Relaxed point defects in Al8SbP7 (P3m1)

Each is one defect in a periodic cell, named by the atoms that it adds and removes. Nearby atoms may have rearranged, and its site needn't be the most stable one. Unless it was free, the lattice is the bulk crystal's, which may come from another functional.

One P vacancy (Al24P20Sb3, charge +3), loosely relaxed in r2SCAN:
47
Lattice="7.8533 0 -6.4472 -3.9267 6.8012 -6.4472 3.9267 6.8012 6.4472" pbc="T T T"
Sb 4.041 6.864 -10.544
P 1.923 5.63 -7.254
P 5.917 5.637 -7.227
P 3.9 9.11 -7.186
Al 3.911 6.769 -6.655
Al 5.897 10.197 -6.455
Al 1.956 3.392 -6.409
Al 5.849 3.4 -6.444
Al 0.003 6.772 -6.447
Al 7.819 6.78 -6.405
Al 1.947 10.227 -6.392
P 5.81 3.458 -4.05
P 0 6.785 -4.051
Sb 3.935 6.83 -4.053
P 5.943 10.264 -4.067
P 1.937 3.354 -3.98
P 7.771 6.886 -4.026
P 2.02 10.229 -4.016
Al -0.07 2.332 -3.234
Al 3.916 2.254 -3.199
Al 1.847 5.587 -3.216
Al 7.831 9.141 -3.168
Al 4.008 9.256 -3.177
Al 5.81 12.448 -3.177
Al -1.802 5.574 -3.122
Al 6.001 5.617 -3.127
Al 2.138 12.4 -3.117
Al 7.419 2.241 -2.993
Al 9.638 6.091 -2.996
Al 0.539 8.774 -3.001
P -0.079 2.271 -0.85
P 3.969 2.237 -0.785
P 5.938 5.639 -0.781
P 1.899 5.683 -0.828
P 0.02 9.048 -0.753
P 3.927 9.12 -0.804
P 7.829 9.067 -0.771
P 2.002 12.427 -0.78
Al 1.947 3.376 -0.714
P 9.748 5.661 -0.749
Al 3.934 6.802 -0.304
Al 7.817 6.828 0.071
Al 1.978 10.196 0.054
Sb 3.948 6.668 2.307
P 7.868 6.824 2.447
P 1.936 10.204 2.431
Al 3.943 6.785 6.199

One P vacancy (Al24P20Sb3, charge -3), loosely relaxed in r2SCAN:
47
Lattice="7.8533 0 -6.4472 -3.9267 6.8012 -6.4472 3.9267 6.8012 6.4472" pbc="T T T"
Sb 4.043 7.231 -10.424
Al 1.943 5.787 -9.63
P 5.896 5.647 -7.264
P 3.928 9.136 -7.308
P 1.93 5.666 -7.243
Al 3.931 6.892 -6.648
Al 1.942 3.394 -6.422
Al 5.846 3.404 -6.377
Al -0.014 6.817 -6.423
Al 7.839 6.767 -6.38
Al 2 10.117 -6.402
Al 5.817 10.16 -6.381
P 1.949 3.307 -4.028
P 5.959 3.329 -4.044
P 0.043 6.757 -4.026
Sb 3.934 6.8 -4.012
P 7.805 6.856 -3.982
P 1.883 10.165 -3.982
P 5.905 10.341 -3.97
Al 9.223 2.944 -3.849
Al 4.003 2.313 -3.223
Al 1.825 5.52 -3.18
Al 6.032 5.489 -3.199
Al -1.87 5.653 -3.21
Al -0.175 9.034 -3.153
Al 7.802 9.098 -3.188
Al 3.904 9.266 -3.176
Al 2.047 12.373 -3.181
Al 9.441 5.357 -3.081
P -0.107 2.277 -0.923
P 3.909 2.267 -0.813
P 1.871 5.563 -0.814
P 5.912 5.586 -0.798
P 3.891 9.085 -0.784
P 7.816 9.05 -0.783
P 1.968 12.44 -0.798
P 9.759 5.641 -0.714
P -0.023 9.025 -0.708
Al 3.878 6.72 -0.231
Al 1.913 10.181 0.037
Al 1.85 3.276 0.104
Al 7.821 6.777 0.051
Sb 3.75 6.617 2.395
P 7.826 6.832 2.449
P 1.902 10.234 2.422
Al 3.839 9.118 3.192
Al 3.892 6.827 6.304

One P vacancy (Al24P20Sb3, charge +1), relaxed in r2SCAN:
47
Lattice="7.8533 0 -6.4472 -3.9267 6.8012 -6.4472 3.9267 6.8012 6.4472" pbc="T T T"
Sb 3.997 7.078 -10.488
Al 1.9 5.706 -9.63
P 1.917 5.641 -7.252
P 3.942 9.138 -7.265
P 5.902 5.646 -7.248
Al 3.908 6.825 -6.695
Al 1.964 3.388 -6.417
Al 5.849 3.42 -6.4
Al -0.005 6.779 -6.437
Al 7.801 6.78 -6.38
Al 1.995 10.224 -6.439
Al 5.86 10.231 -6.379
Sb 3.886 6.852 -4.078
P 1.946 3.306 -4.006
P 5.879 3.441 -4.015
P -0.011 6.788 -4.035
P 7.837 6.825 -4.009
P 2.019 10.238 -4.029
P 5.963 10.279 -3.994
Al 3.96 2.262 -3.205
Al 8.035 2.816 -3.183
Al 9.447 5.241 -3.174
Al 1.831 5.544 -3.218
Al -1.889 5.629 -3.166
Al 5.973 5.643 -3.196
Al 7.868 9.073 -3.164
Al 4 9.262 -3.151
Al 2.06 12.434 -3.156
Al 0.469 8.825 -3.009
P -0.077 2.278 -0.842
P 3.96 2.252 -0.77
P 9.758 5.631 -0.807
P 1.898 5.675 -0.829
P 5.924 5.652 -0.812
P 3.921 9.104 -0.778
P 7.845 9.059 -0.763
P 1.991 12.438 -0.789
P 0.001 9.062 -0.735
Al 1.929 3.385 -0.481
Al 3.935 6.781 -0.201
Al 7.848 6.794 0.032
Al 1.972 10.205 0.055
Sb 3.75 6.591 2.405
P 7.839 6.82 2.432
P 1.934 10.227 2.436
Al 3.841 9.094 3.216
Al 3.91 6.773 6.248

One P vacancy (Al24P20Sb3, charge -1), loosely relaxed in r2SCAN:
47
Lattice="7.8533 0 -6.4472 -3.9267 6.8012 -6.4472 3.9267 6.8012 6.4472" pbc="T T T"
Sb 3.999 7.115 -10.464
Al 1.899 5.714 -9.65
P 1.95 5.6 -7.276
P 5.929 5.624 -7.277
P 3.976 9.119 -7.256
Al 3.932 6.796 -6.691
Al 2.024 10.199 -6.453
Al 5.928 3.393 -6.407
Al 0.041 6.738 -6.427
Al 5.915 10.209 -6.406
Sb 3.858 6.828 -4.066
P 7.802 6.905 -4.073
P 1.987 10.221 -4.064
P 1.956 3.315 -4.017
P 5.845 3.448 -4.023
P 0.034 6.747 -4.032
P 5.93 10.288 -4.007
Al -0.123 9.12 -3.576
Al 3.942 2.262 -3.197
Al 8.018 2.917 -3.154
Al -1.869 5.625 -3.219
Al 5.982 5.661 -3.223
Al 7.851 9.107 -3.18
Al 3.94 9.251 -3.178
Al 2.043 12.404 -3.185
Al -0.037 2.326 -3.139
Al 9.34 5.31 -3.137
Al 1.836 5.502 -3.101
P -0.051 9.087 -0.962
P 4.031 2.197 -0.814
P 5.931 5.653 -0.829
P 9.771 5.656 -0.774
P 3.918 9.086 -0.797
P 7.88 9.056 -0.774
P 2 12.436 -0.802
P 0.094 2.335 -0.73
P 1.935 5.509 -0.7
Al 3.903 6.76 -0.186
Al -0.002 6.816 -0.035
Al 7.85 6.79 0.033
Al 1.916 10.173 -0.031
Al 5.9 10.164 0.028
Al 2.195 3.216 0.358
Sb 3.726 6.617 2.447
P 7.828 6.821 2.428
P 1.944 10.201 2.408
Al 3.929 6.819 6.259

One P vacancy (Al24P20Sb3, charge +2, atomic moments summing to 0.3 μB), relaxed in r2SCAN:
47
Lattice="7.8533 0 -6.4472 -3.9267 6.8012 -6.4472 3.9267 6.8012 6.4472" pbc="T T T"
Sb 4.015 7.011 -10.512
Al 1.892 5.691 -9.619
P 1.921 5.639 -7.251
P 5.908 5.642 -7.249
P 3.931 9.136 -7.208
Al 3.912 6.801 -6.689
Al 1.961 3.389 -6.415
Al 5.852 3.416 -6.424
Al -0.002 6.777 -6.443
Al 7.808 6.774 -6.401
Al 5.886 10.21 -6.378
Sb 3.894 6.855 -4.081
P 1.942 3.315 -3.997
P 5.838 3.463 -4.037
P -0.009 6.783 -4.046
P 7.797 6.851 -4.023
P 2.025 10.233 -4.02
P 5.971 10.273 -4.001
Al 3.949 2.25 -3.201
Al -1.859 5.609 -3.157
Al 1.835 5.558 -3.228
Al 5.962 5.646 -3.176
Al 4.008 9.262 -3.152
Al 7.806 2.634 -3.093
Al 9.495 5.542 -3.085
Al 7.868 9.096 -3.148
Al 2.087 12.421 -3.144
Al 0.508 8.795 -3.003
P -0.079 2.274 -0.853
P 3.973 2.243 -0.781
P 5.929 5.649 -0.805
P 1.899 5.676 -0.841
P 3.923 9.106 -0.783
P 7.841 9.06 -0.756
P 2 12.431 -0.789
P 9.758 5.635 -0.75
P 0.009 9.054 -0.742
Al 1.944 3.376 -0.627
Al 3.933 6.784 -0.241
Al 5.9 3.431 0.032
Al 7.831 6.807 0.05
Al 1.974 10.2 0.052
Sb 3.814 6.61 2.367
P 7.849 6.818 2.436
P 1.931 10.217 2.429
Al 3.839 9.109 3.211
Al 3.935 6.78 6.222

One P vacancy (Al24P20Sb3, charge -2, atomic moments summing to 0.3 μB), loosely relaxed in r2SCAN:
47
Lattice="7.8533 0 -6.4472 -3.9267 6.8012 -6.4472 3.9267 6.8012 6.4472" pbc="T T T"
Sb 4.025 7.09 -10.476
Al 1.903 5.727 -9.643
P 1.944 5.634 -7.265
P 5.934 5.632 -7.269
P 3.974 9.139 -7.303
Al 3.946 6.831 -6.693
Al 5.924 3.39 -6.407
Al 0.017 6.786 -6.428
Al 2.003 10.172 -6.439
Al 5.904 10.199 -6.388
Sb 3.908 6.801 -4.065
P 1.966 3.327 -4.03
P 5.952 3.391 -4.022
P 0.023 6.788 -4.035
P 7.838 6.887 -4.034
P 1.909 10.176 -4.039
P 5.906 10.293 -3.985
Al -0.304 9.151 -3.411
Al 8.288 2.905 -3.265
Al -0.04 2.306 -3.184
Al 3.976 2.283 -3.194
Al -1.838 5.62 -3.211
Al 6.036 5.6 -3.216
Al 7.844 9.104 -3.184
Al 3.898 9.242 -3.184
Al 2.05 12.372 -3.194
Al 9.402 5.281 -3.146
Al 1.819 5.537 -3.148
P 3.955 2.247 -0.797
P 0.039 2.31 -0.81
P 1.906 5.55 -0.767
P 5.933 5.634 -0.821
P 9.775 5.651 -0.767
P -0.024 9.067 -0.842
P 3.913 9.085 -0.799
P 7.866 9.063 -0.775
P 2.001 12.431 -0.809
Al 3.893 6.745 -0.22
Al 0.009 6.815 0.009
Al 7.852 6.789 0.034
Al 1.924 10.172 0.003
Al 5.892 10.181 0.019
Al 2.029 3.286 0.347
Sb 3.749 6.601 2.409
P 7.826 6.826 2.433
P 1.949 10.206 2.415
Al 3.925 6.816 6.247

One Sb vacancy (Al24P21Sb2, charge +3), relaxed in r2SCAN:
47
Lattice="7.8533 0 -6.4472 -3.9267 6.8012 -6.4472 3.9267 6.8012 6.4472" pbc="T T T"
P 1.913 5.638 -7.239
P 5.922 5.644 -7.244
P 3.921 9.116 -7.241
Al 3.918 6.798 -6.699
Al 1.955 3.379 -6.391
Al 5.857 3.378 -6.428
Al -0.011 6.832 -6.425
Al 7.859 6.805 -6.395
Al 1.944 10.209 -6.393
Al 5.915 10.19 -6.428
Sb 3.939 6.814 -4.095
P 1.981 3.419 -4.003
P 5.874 3.361 -4.034
P 7.856 6.812 -4.006
P -0.022 6.867 -4.033
P 1.979 10.199 -4.005
P 5.969 10.216 -4.034
Al -0.002 2.475 -3.166
Al 1.844 5.621 -3.161
Al 6.022 5.594 -3.159
Al 9.666 5.561 -3.176
Al 3.956 9.222 -3.155
Al 2.161 12.39 -3.165
Al 3.915 2.3 -3.131
Al 7.859 2.739 -3.063
Al -1.553 5.455 -3.067
Al 7.86 9.045 -3.129
Al 0.043 9.089 -3.129
Al 5.508 12.245 -3.066
P -0.015 2.332 -0.782
P 3.925 2.276 -0.753
P 1.908 5.64 -0.786
P 5.92 5.636 -0.784
P 9.747 5.624 -0.79
P 0.001 9.057 -0.752
P 3.926 9.111 -0.783
P 7.833 9.064 -0.751
P 2.027 12.432 -0.783
Al 3.916 6.793 -0.245
Al 1.966 3.396 0.011
Al 7.838 6.806 0.012
Al 1.957 10.184 0.014
P 2.001 3.335 2.41
Sb 3.945 6.811 2.432
P 7.922 6.872 2.41
P 1.902 10.225 2.416
Al 3.92 6.793 5.487

One Sb vacancy (Al24P21Sb2, charge -3), loosely relaxed in r2SCAN:
47
Lattice="7.8533 0 -6.4472 -3.9267 6.8012 -6.4472 3.9267 6.8012 6.4472" pbc="T T T"
Al 3.01 6.265 -10.206
Al 5.53 5.636 -9.678
Al 3.712 8.763 -9.668
P 1.933 5.673 -7.313
P 5.89 5.626 -7.246
P 3.912 9.093 -7.24
Al 3.884 6.784 -6.623
Al 5.87 3.397 -6.403
Al 1.966 3.485 -6.413
Al 0.018 6.746 -6.401
Al 7.801 6.781 -6.423
Al 1.967 10.181 -6.404
Al 5.87 10.202 -6.396
Al 7.715 13.497 -6.29
P 1.963 3.402 -3.986
P 5.872 3.415 -4.006
P -0.207 6.774 -3.986
P 7.85 6.821 -4.028
Sb 3.897 6.905 -3.992
P 1.972 10.221 -3.993
P 6.06 10.481 -4.027
Al 3.947 2.248 -3.206
Al 9.647 5.47 -3.219
Al 1.722 5.628 -3.167
Al 6.001 5.599 -3.173
Al -0.038 9.042 -3.195
Al 7.849 9.11 -3.222
Al 4.071 9.393 -3.196
Al 2.27 12.452 -3.161
Al -0.017 2.369 -3.136
P 9.722 5.605 -0.874
P -0.05 2.217 -0.75
P 3.911 2.248 -0.763
P 1.883 5.611 -0.78
P 5.922 5.638 -0.794
P -0.007 9.058 -0.783
P 3.939 9.137 -0.808
P 7.827 9.074 -0.79
P 1.95 12.469 -0.769
Al 3.913 6.802 -0.232
Al 1.91 3.328 0.047
Al 1.963 10.215 0.033
Al 7.862 6.809 0.056
P 1.829 3.211 2.443
Sb 3.976 6.727 2.392
P 8.144 6.816 2.427
P 1.98 10.18 2.433

One Sb vacancy (Al24P21Sb2, charge +1), relaxed in r2SCAN:
47
Lattice="7.8533 0 -6.4472 -3.9267 6.8012 -6.4472 3.9267 6.8012 6.4472" pbc="T T T"
Al 2.181 5.789 -9.618
Al 5.669 5.811 -9.622
Al 3.942 8.83 -9.624
P 1.955 5.681 -7.238
P 5.875 5.654 -7.242
P 3.941 9.074 -7.247
Al 3.925 6.805 -6.538
Al 1.967 3.427 -6.408
Al 5.846 3.386 -6.418
Al 0.007 6.838 -6.414
Al 7.821 6.794 -6.413
Al 1.979 10.182 -6.416
Al 5.916 10.175 -6.413
P 5.965 3.28 -4.016
P 1.98 3.434 -4.01
P -0.14 6.827 -4.008
P 7.843 6.802 -4.016
P 1.987 10.193 -4.016
P 5.982 10.332 -4.009
Sb 3.927 6.826 -3.947
Al 3.941 2.291 -3.186
Al -0.051 2.533 -3.195
Al 9.629 5.483 -3.197
Al 0.023 9.067 -3.18
Al 7.846 9.068 -3.181
Al 2.236 12.393 -3.187
Al 6.05 5.516 -3.14
Al 1.743 5.626 -3.133
Al 3.996 9.295 -3.127
P -0.017 2.34 -0.806
P 3.933 2.281 -0.781
P 1.897 5.629 -0.755
P 5.943 5.634 -0.759
P 9.753 5.615 -0.812
P 0.009 9.055 -0.775
P 3.921 9.132 -0.751
P 7.827 9.061 -0.774
P 2.043 12.436 -0.807
Al 3.922 6.795 -0.232
Al 1.972 3.37 0.041
Al 7.867 6.817 0.046
Al 1.936 10.202 0.054
P 1.926 3.246 2.435
P 8.036 6.84 2.439
P 1.859 10.339 2.446
Sb 3.951 6.8 2.458
Al 3.927 6.796 5.475

One Sb vacancy (Al24P21Sb2, charge -1), relaxed in r2SCAN:
47
Lattice="7.8533 0 -6.4472 -3.9267 6.8012 -6.4472 3.9267 6.8012 6.4472" pbc="T T T"
Al 2.264 5.869 -10.148
Al 5.706 6.086 -9.558
Al 4.203 8.626 -9.578
P 1.972 5.694 -7.478
P 5.9 5.636 -7.195
P 3.916 9.052 -7.229
Al 3.894 6.77 -6.59
Al 1.971 3.471 -6.488
Al 0.02 6.8 -6.491
Al 5.906 3.362 -6.377
Al 7.825 6.802 -6.406
Al 5.875 10.145 -6.449
Al 1.963 10.191 -6.428
Al 7.593 13.469 -6.28
P -0.033 6.855 -4.055
P 5.979 10.291 -4.06
P 6.084 3.173 -3.979
P 1.973 3.427 -4.044
Sb 3.964 6.786 -3.986
P 7.867 6.832 -4.016
P 2.006 10.251 -4.016
Al 3.973 2.287 -3.226
Al 6.097 5.46 -3.19
Al 9.678 5.532 -3.216
Al 1.785 5.612 -3.159
Al 0.075 9.089 -3.209
Al 7.885 9.123 -3.19
Al 3.997 9.285 -3.171
Al -0.068 2.502 -3.14
Al 2.111 12.458 -3.106
P 9.66 5.571 -0.857
P 3.916 2.279 -0.804
P 1.873 5.606 -0.785
P 5.884 5.623 -0.82
P 0.021 9.062 -0.788
P 3.906 9.149 -0.792
P 7.846 9.067 -0.778
P -0.038 2.194 -0.731
P 1.902 12.498 -0.704
Al 3.887 6.802 -0.241
Al 1.926 3.334 0.034
Al 7.789 6.79 0.01
Al 1.945 10.251 0.086
P 1.986 3.291 2.427
Sb 3.92 6.85 2.383
P 7.928 6.83 2.406
P 1.881 10.468 2.498

One Sb vacancy (Al24P21Sb2, charge -2, atomic moments summing to 0.3 μB), loosely relaxed in r2SCAN:
47
Lattice="7.8533 0 -6.4472 -3.9267 6.8012 -6.4472 3.9267 6.8012 6.4472" pbc="T T T"
Al 2.812 6.191 -10.235
Al 5.604 5.732 -9.632
Al 3.819 8.746 -9.602
P 1.93 5.673 -7.334
P 5.869 5.633 -7.23
P 3.915 9.078 -7.213
Al 3.861 6.776 -6.588
Al 5.87 3.377 -6.409
Al 1.962 3.48 -6.421
Al 0.017 6.762 -6.419
Al 7.802 6.79 -6.427
Al 1.961 10.186 -6.406
Al 5.88 10.2 -6.414
Al 7.683 13.464 -6.332
P 5.93 3.344 -4.003
P 1.966 3.407 -3.994
P -0.173 6.801 -3.994
P 7.85 6.825 -4.035
Sb 3.918 6.886 -3.974
P 1.986 10.229 -3.997
P 6.058 10.471 -4.037
Al 3.953 2.261 -3.206
Al 9.655 5.479 -3.242
Al 1.74 5.623 -3.153
Al 6.029 5.56 -3.173
Al -0.007 9.061 -3.192
Al 7.851 9.112 -3.214
Al 4.064 9.388 -3.178
Al 2.258 12.452 -3.151
Al -0.033 2.4 -3.14
P 9.699 5.592 -0.899
P -0.057 2.203 -0.75
P 3.911 2.256 -0.771
P 1.875 5.603 -0.773
P 5.913 5.632 -0.797
P 0 9.061 -0.784
P 3.929 9.139 -0.799
P 7.824 9.068 -0.789
P 1.944 12.475 -0.76
Al 3.905 6.799 -0.24
Al 1.905 3.316 0.041
Al 7.852 6.801 0.033
Al 1.958 10.224 0.038
P 1.859 3.208 2.44
Sb 3.977 6.753 2.382
P 8.137 6.824 2.413
P 1.944 10.261 2.447

One Sb vacancy (Al24P21Sb2, charge -4, atomic moments summing to 0.3 μB), loosely relaxed in r2SCAN:
47
Lattice="7.8533 0 -6.4472 -3.9267 6.8012 -6.4472 3.9267 6.8012 6.4472" pbc="T T T"
Al 3.855 6.743 -12.557
Al 2.9 6.212 -10.129
Al 5.47 5.79 -9.779
Al 3.821 8.646 -9.776
P 5.885 5.633 -7.294
P 1.912 5.656 -7.307
P 3.917 9.078 -7.294
Al 3.877 6.775 -6.666
Al 5.881 3.413 -6.409
Al 1.956 3.477 -6.41
Al 0.017 6.742 -6.394
Al 7.79 6.775 -6.426
Al 1.985 10.167 -6.422
Al 5.851 10.194 -6.4
P 1.966 3.398 -3.987
P 5.922 3.368 -4.009
P -0.163 6.787 -3.988
P 7.86 6.818 -4.019
Sb 3.911 6.85 -4.023
P 1.976 10.218 -4.001
P 6.01 10.396 -4.025
Al 3.958 2.25 -3.212
Al 9.664 5.507 -3.173
Al 1.752 5.622 -3.179
Al 6.017 5.565 -3.185
Al -0.024 9.051 -3.205
Al 7.849 9.115 -3.227
Al 4.048 9.332 -3.201
Al -0.037 2.408 -3.134
Al 2.229 12.454 -3.148
P 3.915 2.25 -0.77
P 1.887 5.617 -0.789
P 5.923 5.635 -0.797
P 9.768 5.632 -0.819
P -0.011 9.058 -0.783
P 3.925 9.126 -0.805
P 7.831 9.074 -0.79
P 1.942 12.475 -0.754
P -0.04 2.228 -0.747
Al 3.909 6.795 -0.219
Al 1.953 10.222 0.048
Al 1.919 3.343 0.052
Al 7.868 6.805 0.063
P 1.871 3.267 2.445
Sb 3.951 6.764 2.405
P 8.063 6.818 2.435
P 1.959 10.249 2.443

One Al vacancy (Al23P21Sb3, charge -3), loosely relaxed in r2SCAN:
47
Lattice="7.8533 0 -6.4472 -3.9267 6.8012 -6.4472 3.9267 6.8012 6.4472" pbc="T T T"
Sb 3.944 6.804 -10.469
P 1.893 5.625 -7.213
P 5.917 5.636 -7.207
P 3.922 9.108 -7.214
Al 1.918 3.438 -6.445
Al 5.911 3.45 -6.431
Al 0.018 6.738 -6.433
Al 7.816 6.735 -6.446
Al 2.021 10.192 -6.445
Al 5.821 10.189 -6.433
Sb 3.947 6.803 -4.406
P 1.987 3.411 -4.016
P 5.896 3.41 -4.012
P 0.023 6.813 -4.014
P 7.858 6.812 -4.016
P 1.981 10.191 -4.015
P 5.904 10.197 -4.014
Al 3.945 2.281 -3.184
Al 0.019 2.431 -3.167
Al 9.693 5.601 -3.169
Al 1.962 5.666 -3.212
Al 5.921 5.658 -3.206
Al 0.023 9.065 -3.182
Al 3.946 9.085 -3.207
Al 7.859 9.073 -3.183
Al 2.114 12.385 -3.167
Al 7.856 2.441 -3.085
Al -1.794 5.6 -3.078
Al 5.764 12.378 -3.082
P 0.004 2.29 -0.797
P 3.929 2.25 -0.77
P 1.936 5.628 -0.815
P 5.915 5.652 -0.81
P 9.773 5.657 -0.798
P -0.016 9.054 -0.768
P 3.901 9.081 -0.811
P 7.845 9.073 -0.769
P 1.966 12.431 -0.797
Al 3.917 6.786 -0.245
Al 1.97 3.389 0.024
Al 7.841 6.806 0.024
Al 1.949 10.181 0.024
P 1.99 3.398 2.43
Sb 3.945 6.808 2.382
P 7.872 6.819 2.43
P 1.966 10.207 2.432
Al 3.914 6.793 6.268

One Al vacancy (Al23P21Sb3, charge -2, atomic moments summing to 0.5 μB), loosely relaxed in r2SCAN:
47
Lattice="7.8533 0 -6.4472 -3.9267 6.8012 -6.4472 3.9267 6.8012 6.4472" pbc="T T T"
Sb 3.943 6.803 -10.454
Al 3.942 9.206 -9.484
P 1.896 5.634 -7.15
P 5.929 5.627 -7.149
P 3.927 9.109 -7.136
Al 5.925 3.418 -6.413
Al -0.01 6.743 -6.413
Al 5.846 10.213 -6.406
Sb 3.942 6.811 -4.417
P 1.98 3.377 -4.037
P 5.909 3.369 -3.994
P -0.019 6.82 -3.996
P 7.892 6.825 -4.038
P 1.949 10.217 -4.034
P 5.932 10.226 -3.993
Al 1.89 5.623 -3.276
Al 5.996 5.621 -3.277
Al 3.939 9.172 -3.265
Al 3.936 2.264 -3.174
Al 0.01 2.418 -3.168
Al 9.703 5.596 -3.166
Al 0.005 9.081 -3.175
Al 7.876 9.074 -3.173
Al 2.106 12.399 -3.162
Al -1.824 5.595 -3.039
Al 5.779 12.404 -3.043
P 1.957 5.628 -0.871
P 5.908 5.672 -0.871
P 3.893 9.075 -0.864
P 3.925 2.247 -0.762
P 0.008 2.281 -0.8
P 9.777 5.661 -0.797
P -0.016 9.063 -0.765
P 7.852 9.069 -0.763
P 1.963 12.429 -0.796
Al 3.919 6.79 -0.255
Al 1.967 3.39 0.014
Al 5.921 3.416 -0.008
Al -0.003 6.747 -0.015
Al 7.841 6.802 0.017
Al 1.951 10.182 0.02
Al 5.84 10.214 -0.013
P 1.967 3.397 2.435
Sb 3.943 6.802 2.361
P 7.874 6.806 2.436
P 1.97 10.214 2.435
Al 3.915 6.791 6.276

One interstitial P atom (Al24P22Sb3, charge +1), loosely relaxed in r2SCAN:
49
Lattice="7.8533 0 -6.4472 -3.9267 6.8012 -6.4472 3.9267 6.8012 6.4472" pbc="T T T"
Sb 4.017 6.77 -10.578
P 2.096 5.617 -7.334
P 3.927 9.147 -7.276
P 5.927 5.757 -7.235
Al 3.971 6.873 -6.668
Al 1.975 3.407 -6.396
Al 5.735 3.578 -6.362
Al 0.258 6.761 -6.38
Al 7.874 6.779 -6.381
Al 5.909 10.149 -6.399
Al 1.983 10.199 -6.389
P -2.603 7.028 -6.309
Sb 3.943 6.788 -4.056
P 2.033 3.407 -3.994
P 5.9 3.424 -3.988
P 0.092 6.789 -3.985
P 7.853 6.822 -3.99
P 5.911 10.14 -4.011
P 2.004 10.18 -3.983
Al 5.789 12.346 -3.263
Al 7.889 2.414 -3.209
Al 0.013 2.545 -3.184
Al 9.607 5.513 -3.179
Al 0.066 9.038 -3.152
Al 3.982 2.272 -3.142
Al -1.76 5.598 -3.132
Al 1.897 5.582 -3.072
Al 6.02 5.61 -3.111
Al 7.858 9.059 -3.127
Al 3.948 9.169 -3.115
Al 2.193 12.345 -3.087
P -0.198 2.685 -0.851
P 3.989 2.224 -0.754
P 9.559 5.578 -0.813
P 0.023 9.041 -0.753
P 1.932 5.564 -0.696
P 5.876 5.635 -0.732
P 3.962 9.029 -0.73
P 7.831 9.067 -0.734
P 2.442 12.166 -0.71
Al 3.898 6.739 -0.135
Al 1.962 3.23 0.059
Al 7.753 6.816 0.083
Al 2 10.024 0.118
P 2.039 3.341 2.436
P 7.883 6.824 2.46
P 1.924 10.197 2.464
Sb 3.961 6.792 2.603
Al 3.359 7.182 5.374

One interstitial P atom (Al24P22Sb3, charge +3), loosely relaxed in r2SCAN:
49
Lattice="7.8533 0 -6.4472 -3.9267 6.8012 -6.4472 3.9267 6.8012 6.4472" pbc="T T T"
Sb 3.798 6.723 -10.532
P 5.924 5.663 -7.263
P 3.943 9.1 -7.274
P 1.91 5.599 -7.219
Al 3.912 6.792 -6.728
Al 0.017 6.83 -6.504
Al 5.88 3.403 -6.449
Al 7.841 6.821 -6.439
Al 5.9 10.188 -6.449
P -2 7.915 -4.763
P 5.888 3.436 -4.064
Sb 3.85 6.817 -4.12
P 7.802 6.847 -4.051
P -0.006 6.925 -4.065
P 5.96 10.182 -4.054
P 2.07 10.256 -4.05
P 1.978 3.331 -4.019
Al 3.976 2.295 -3.184
Al -0.003 2.356 -3.177
Al 7.8 2.475 -3.159
Al 5.974 5.623 -3.186
Al 7.888 9.077 -3.163
Al 3.98 9.207 -3.174
Al 2.11 12.438 -3.175
Al -1.817 5.514 -3.147
Al 1.887 5.487 -3.129
Al 9.605 5.682 -3.136
Al 0.197 9.183 -3.121
Al 5.509 12.235 -3.061
P -0.008 2.301 -0.799
P 3.976 2.293 -0.797
P 9.721 5.62 -0.807
P 1.897 5.653 -0.801
P 5.92 5.656 -0.826
P 0.021 9.083 -0.77
P 3.94 9.105 -0.813
P 7.861 9.065 -0.778
P 2.004 12.443 -0.796
Al 3.922 6.798 -0.274
Al 1.992 3.4 -0.075
Al 5.919 3.431 -0.002
Al 7.825 6.81 0.01
Al 5.897 10.149 0.038
Al 1.994 10.192 0.018
Sb 3.895 6.722 2.345
P 2.074 3.35 2.369
P 7.878 6.86 2.411
P 1.981 10.174 2.405
Al 3.889 6.773 6.102

One interstitial P atom (Al24P22Sb3, charge -1), loosely relaxed in r2SCAN:
49
Lattice="7.8533 0 -6.4472 -3.9267 6.8012 -6.4472 3.9267 6.8012 6.4472" pbc="T T T"
Sb 3.956 6.851 -10.513
P 5.95 5.689 -7.262
P 2.044 5.825 -7.218
P 3.9 9.208 -7.246
Al 4.021 6.929 -6.665
Al 5.906 3.452 -6.421
Al -0.004 6.781 -6.388
Al 7.865 6.866 -6.423
Al 1.929 10.213 -6.395
Al 5.826 10.281 -6.409
Al 2.228 3.611 -6.332
Sb 4.008 6.898 -4.066
P 5.909 3.442 -4.019
P 2.072 3.453 -3.971
P 0.065 6.847 -3.988
P 7.9 6.868 -4.021
P 1.949 10.241 -4.022
P 5.945 10.257 -4.039
Al 0.049 2.476 -3.223
Al 7.877 2.462 -3.163
Al -1.79 5.634 -3.19
Al 6.058 5.644 -3.18
Al 9.724 5.638 -3.18
Al 7.887 9.13 -3.198
Al 3.981 2.29 -3.137
Al 1.926 5.658 -3.132
Al 0.025 9.105 -3.141
Al 3.937 9.329 -3.12
Al 2.134 12.4 -3.095
Al 5.812 12.418 -3.128
P 2.964 8.387 -1.06
P 4.163 10.254 -0.964
P -0.05 2.326 -0.844
P 1.826 5.505 -0.769
P 5.949 5.63 -0.806
P 9.728 5.698 -0.806
P -0.145 9.143 -0.76
P 7.905 9.096 -0.775
P 3.907 2.261 -0.743
P 1.906 12.527 -0.749
Al 3.875 6.527 -0.149
Al 1.907 3.31 0.049
Al 1.906 10.225 0.016
Al 7.832 6.834 0.07
P 1.995 3.424 2.437
Sb 3.994 6.835 2.416
P 1.996 10.236 2.404
P 7.886 6.837 2.473
Al 3.854 6.868 6.214
